Relaxed point defects in BaTa6O16 (Amm2)

Each is one defect in a periodic cell, named by the atoms that it adds and removes. Nearby atoms may have rearranged, and its site needn't be the most stable one. Unless it was free, the lattice is the bulk crystal's, which may come from another functional.

Ti in place of one Ta atom (Ba3O48Ta17Ti, charge +1), loosely relaxed in HSE06:
69
Lattice="-3.8817 -5.1418 7.5622 -3.8817 5.1418 7.5622 -11.6452 0 0" pbc="T T T"
Ba -7.768 0.004 0.023
Ba -0.045 -0.01 0.019
O -11.654 -0.033 2.814
O -7.774 0.014 2.763
O -3.883 0 2.789
Ta -5.845 -0.077 2.939
Ta -9.726 -0.012 2.927
Ta -1.969 -0.017 2.93
O -9.67 -1.269 4.444
O -5.816 1.258 4.423
O -5.848 -1.254 4.454
O -13.615 -1.237 4.478
O -9.717 1.244 4.456
O -13.58 1.278 4.465
Ti -5.967 -3.317 4.902
Ta -9.589 -3.228 5.021
Ta -9.704 3.216 5.049
Ta -5.818 3.253 4.99
Ta -13.377 -3.183 5.06
Ta -13.601 3.187 5.078
O -11.593 -3.321 5.184
O -7.738 -3.314 5.328
O -7.774 3.321 5.28
O -3.863 3.331 5.331
O -11.682 3.414 5.359
O -4.558 -2.868 6.109
O -11.647 -0.066 6.085
O -7.745 -0.094 6.11
Ta -9.677 -0.009 6.147
O -3.875 -0.043 6.098
Ta -5.79 0.087 6.096
Ta -13.563 0.009 6.17
O -13.577 -2.105 6.743
O -9.723 -2.081 6.731
O -5.632 -2.129 6.723
O -9.717 2.005 6.73
O -5.809 2.044 6.727
O -13.592 2.013 6.769
Ba -7.73 -5.134 7.562
O -13.568 -0.024 8.207
O -9.694 -0.028 8.189
O -5.838 -0.022 8.171
O -7.688 -2.001 8.627
O -11.653 1.972 8.746
O -7.773 1.982 8.684
O -11.612 -1.995 8.75
Ta -9.583 -1.96 8.802
O -15.503 -1.931 8.771
O -15.548 1.933 8.799
Ta -9.752 1.866 8.831
Ta -13.483 -1.922 8.863
Ta -5.715 -1.87 8.949
Ta -13.635 1.888 8.854
Ta -5.89 1.878 8.858
O -9.678 -3.858 8.985
O -13.617 -3.839 9.01
O -13.599 3.814 9.004
O -9.698 3.809 8.991
O -5.825 3.821 9.02
O -5.794 -3.8 9.067
O -9.627 -1.582 10.697
O -13.523 1.53 10.741
O -9.621 1.499 10.709
O -13.592 -1.581 10.757
O -5.823 -1.51 10.792
O -5.948 1.596 10.771
O -9.689 -0.018 13.121
O -13.569 0.02 13.245
O -17.59 0.153 13.241

Ti in place of one Ta atom (Ba3O48Ta17Ti, charge -1), loosely relaxed in HSE06:
69
Lattice="-3.8817 -5.1418 7.5622 -3.8817 5.1418 7.5622 -11.6452 0 0" pbc="T T T"
O -11.643 -0.004 2.79
O -7.765 -0.013 2.789
O -3.876 0 2.79
Ta -9.701 -0.008 2.94
Ta -1.939 -0.004 2.936
Ta -5.818 -0.03 2.969
O -13.59 -1.251 4.459
O -9.705 -1.252 4.463
O -5.822 -1.269 4.467
O -9.711 1.25 4.455
O -5.825 1.242 4.457
O -13.582 1.252 4.453
Ta -13.617 -3.226 5.027
Ta -9.67 -3.224 5.037
Ti -5.823 -3.242 5.007
Ta -13.587 3.223 5.026
Ta -9.703 3.209 5.059
Ta -5.822 3.247 5.058
O -11.643 -3.327 5.317
O -7.757 -3.327 5.304
O -3.885 -3.326 5.298
O -11.647 3.321 5.33
O -7.773 3.305 5.328
O -3.871 3.307 5.32
O -11.647 0 6.084
O -7.767 0.011 6.089
O -3.879 0.016 6.089
Ta -13.609 -0.005 6.172
Ta -9.725 0.004 6.184
Ta -5.845 -0.043 6.157
O -13.593 -2.025 6.772
O -9.701 -2.028 6.775
O -5.823 -2.018 6.785
O -13.582 2.017 6.764
O -9.71 2.014 6.767
O -5.823 2.032 6.761
Ba -7.749 -5.09 7.539
Ba -3.893 -5.081 7.527
Ba -11.644 -5.135 7.559
O -13.585 -0.001 8.23
O -9.71 -0.003 8.236
O -5.823 0.005 8.227
O -15.522 -1.984 8.782
O -11.647 -1.979 8.774
O -7.764 -1.985 8.783
Ta -5.821 -1.907 8.812
Ta -13.583 1.915 8.835
Ta -5.821 1.917 8.821
O -15.524 1.977 8.761
O -11.645 1.986 8.764
O -7.761 1.973 8.765
Ta -13.585 -1.907 8.854
Ta -9.704 -1.924 8.858
Ta -9.7 1.897 8.905
O -13.581 -3.834 9.017
O -9.709 -3.841 9.022
O -5.818 -3.831 9.019
O -13.596 3.841 8.998
O -9.694 3.829 9.013
O -5.82 3.845 8.996
O -5.817 -1.552 10.75
O -13.585 1.563 10.744
O -5.818 1.568 10.738
O -13.587 -1.566 10.763
O -9.707 -1.564 10.757
O -9.705 1.55 10.772
O -17.466 -0.005 13.245
O -9.703 -0.033 13.244
O -13.585 -0.01 13.255

Ti in place of one Ta atom (Ba3O48Ta17Ti, charge -2, atomic moments summing to 0.9 μB), relaxed in HSE06:
69
Lattice="-3.8817 -5.1418 7.5622 -3.8817 5.1418 7.5622 -11.6452 0 0" pbc="T T T"
O -11.643 0.004 2.782
O -7.769 -0.019 2.785
O -3.872 0.004 2.784
Ta -9.7 -0.006 2.938
Ta -1.938 0 2.932
Ta -5.816 -0.028 2.972
O -13.582 1.247 4.447
O -9.711 1.243 4.442
O -5.826 1.246 4.45
O -9.72 -1.252 4.458
O -13.577 -1.249 4.455
O -5.82 -1.237 4.46
Ta -13.608 -3.227 5.025
Ta -9.68 -3.224 5.036
Ti -5.824 -3.245 5.022
Ta -13.583 3.23 5.01
Ta -9.706 3.212 5.052
Ta -5.82 3.254 5.06
O -3.799 -3.329 5.348
O -11.65 3.271 5.322
O -7.779 3.271 5.304
O -3.862 3.274 5.303
O -11.645 -3.343 5.383
O -7.847 -3.331 5.358
O -11.649 0.017 6.086
O -7.768 0.012 6.092
Ta -5.847 -0.033 6.144
O -3.878 0.014 6.095
Ta -13.608 0 6.169
Ta -9.73 0.01 6.18
O -9.708 2.012 6.75
O -13.571 -1.996 6.785
O -9.723 -1.996 6.79
O -5.826 -2.003 6.801
O -13.589 2.012 6.764
O -5.818 2.026 6.757
Ba -7.765 -5.11 7.533
Ba -3.883 -5.098 7.516
Ba -11.637 5.119 7.552
O -13.587 0.007 8.236
O -9.709 0.01 8.231
O -5.822 0.014 8.228
O -15.524 1.995 8.749
O -11.649 2.016 8.746
O -7.754 1.999 8.746
O -15.522 -1.984 8.792
O -11.648 -1.959 8.814
O -7.764 -1.975 8.805
Ta -13.584 -1.902 8.847
Ta -5.822 -1.902 8.793
Ta -13.578 1.917 8.832
Ta -5.819 1.917 8.82
Ta -9.705 -1.912 8.857
Ta -9.696 1.897 8.913
O -13.575 -3.832 9.007
O -9.715 -3.829 9.013
O -5.819 -3.83 9.009
O -13.601 3.846 8.992
O -9.692 3.84 9.008
O -5.816 3.849 8.995
O -5.81 -1.54 10.742
O -9.703 1.524 10.726
O -13.597 1.561 10.736
O -5.807 1.563 10.729
O -13.598 -1.56 10.756
O -9.701 -1.545 10.758
O -17.445 -0.039 13.248
O -9.705 -0.104 13.318
O -13.606 -0.046 13.257

Ti in place of one Ta atom (Ba3O48Ta17Ti, atomic moments summing to 0.8 μB), loosely relaxed in HSE06:
69
Lattice="-3.8817 -5.1418 7.5622 -3.8817 5.1418 7.5622 -11.6452 0 0" pbc="T T T"
O -11.644 0.006 2.806
O -7.762 -0.011 2.779
O -3.876 -0.02 2.798
Ta -9.696 -0.02 2.933
Ta -5.81 -0.063 2.96
Ta -1.934 -0.008 2.953
O -5.824 1.252 4.449
O -13.591 -1.256 4.478
O -9.706 -1.258 4.462
O -5.825 -1.258 4.473
O -13.602 1.249 4.484
O -9.703 1.241 4.46
Ti -5.818 -3.273 4.91
Ta -13.608 -3.231 5.037
Ta -9.665 -3.231 5.045
Ta -9.703 3.215 5.043
Ta -5.819 3.274 5.02
Ta -13.591 3.211 5.125
O -11.647 -3.331 5.283
O -7.731 -3.29 5.308
O -3.91 -3.293 5.296
O -7.772 3.304 5.286
O -11.647 3.325 5.377
O -3.877 3.309 5.351
O -7.755 -0.091 6.13
O -3.899 -0.087 6.141
O -11.652 -0.041 6.116
Ta -5.865 0.068 6.132
Ta -13.629 -0.015 6.174
Ta -9.751 -0.004 6.159
O -9.692 2 6.743
O -5.832 2.035 6.741
O -9.722 -2.056 6.768
O -5.823 -2.1 6.795
O -13.579 -2.05 6.777
O -13.601 1.999 6.773
Ba -7.737 -5.051 7.541
Ba -3.916 -4.997 7.539
Ba -11.633 -5.104 7.56
O -13.588 -0.004 8.233
O -9.708 -0.007 8.212
O -5.826 0.012 8.213
O -15.554 -1.983 8.691
O -7.731 -1.969 8.688
O -11.644 2.008 8.729
O -7.758 1.995 8.739
O -11.646 -1.965 8.787
Ta -13.578 -1.908 8.844
Ta -9.698 -1.928 8.833
Ta -9.692 1.899 8.831
Ta -5.811 1.92 8.844
O -15.526 1.968 8.763
Ta -13.574 1.908 8.862
O -13.59 -3.826 9.025
O -9.689 -3.83 9.032
Ta -5.819 -1.848 8.964
O -13.611 3.84 8.992
O -9.692 3.836 8.988
O -5.809 3.857 8.998
O -5.832 -3.782 9.102
O -9.646 -1.548 10.728
O -9.706 1.518 10.717
O -13.556 1.554 10.748
O -5.843 1.564 10.741
O -13.649 -1.573 10.75
O -5.816 -1.52 10.818
O -13.566 -0.002 13.248
O -9.708 -0.023 13.194
O -17.484 -0.001 13.279
